Relaxed crystal structures

V2O5 (Pnma), relaxed in r2SCAN+rVV10:
{"group": "Pnma", "cell": {"a": 9.895, "b": 3.556, "c": 9.842}, "sites": [["V", "4c", 0.0703, 0.25, 0.1064], ["V", "4c", 0.374, 0.25, 0.0172], ["O", "4c", 0.0711, 0.25, 0.5374], ["O", "4c", 0.2441, 0.25, 0.1441], ["O", "4c", 0.2879, 0.25, 0.8829], ["O", "4c", 0.4358, 0.25, 0.544], ["O", "4c", 0.4953, 0.25, 0.2521]]}
